Relaxed crystal structures

Li3(BF4)F2 (P-3m1), relaxed in r2SCAN:
{"group": "P-3m1", "cell": {"a": 5.954, "c": 7.289}, "sites": [["Li", "6i", 0.1787, 0.8213, 0.1189], ["B", "2d", "1/3", "2/3", 0.4382], ["F", "1a", 0, 0, 0], ["F", "3e", 0.5, 0, 0], ["F", "6i", 0.206, 0.794, 0.3639], ["F", "2d", "1/3", "2/3", 0.6238]]}

RbAlF4 (P4/mmm), relaxed in r2SCAN:
{"group": "P4/mmm", "cell": {"a": 3.606, "c": 13.22}, "sites": [["Rb", "2h", 0.5, 0.5, 0.1275], ["Al", "2g", 0, 0, 0.3638], ["F", "1a", 0, 0, 0], ["F", "2g", 0, 0, 0.2301], ["F", "4i", 0, 0.5, 0.365], ["F", "1b", 0, 0, 0.5]]}

Rb3Co4F12 (P4/mmm), relaxed in r2SCAN:
{"group": "P4/mmm", "cell": {"a": 4.035, "c": 16.259}, "sites": [["Rb", "1a", 0, 0, 0], ["Rb", "2g", 0, 0, 0.2573], ["Co", "2h", 0.5, 0.5, 0.1286], ["Co", "2h", 0.5, 0.5, 0.3846], ["F", "1c", 0.5, 0.5, 0], ["F", "1d", 0.5, 0.5, 0.5], ["F", "2h", 0.5, 0.5, 0.2565], ["F", "4i", 0, 0.5, 0.1273], ["F", "4i", 0, 0.5, 0.376]]}

RbAlF4 (P4/mmm), relaxed in r2SCAN:
{"group": "P4/mmm", "cell": {"a": 3.631, "c": 25.777}, "sites": [["Rb", "2h", 0.5, 0.5, 0.0655], ["Rb", "2h", 0.5, 0.5, 0.3084], ["Al", "2g", 0, 0, 0.1863], ["Al", "2g", 0, 0, 0.4303], ["F", "1a", 0, 0, 0], ["F", "2g", 0, 0, 0.1177], ["F", "2g", 0, 0, 0.2549], ["F", "2g", 0, 0, 0.3619], ["F", "4i", 0, 0.5, 0.1863], ["F", "4i", 0, 0.5, 0.4309], ["F", "1b", 0, 0, 0.5]]}
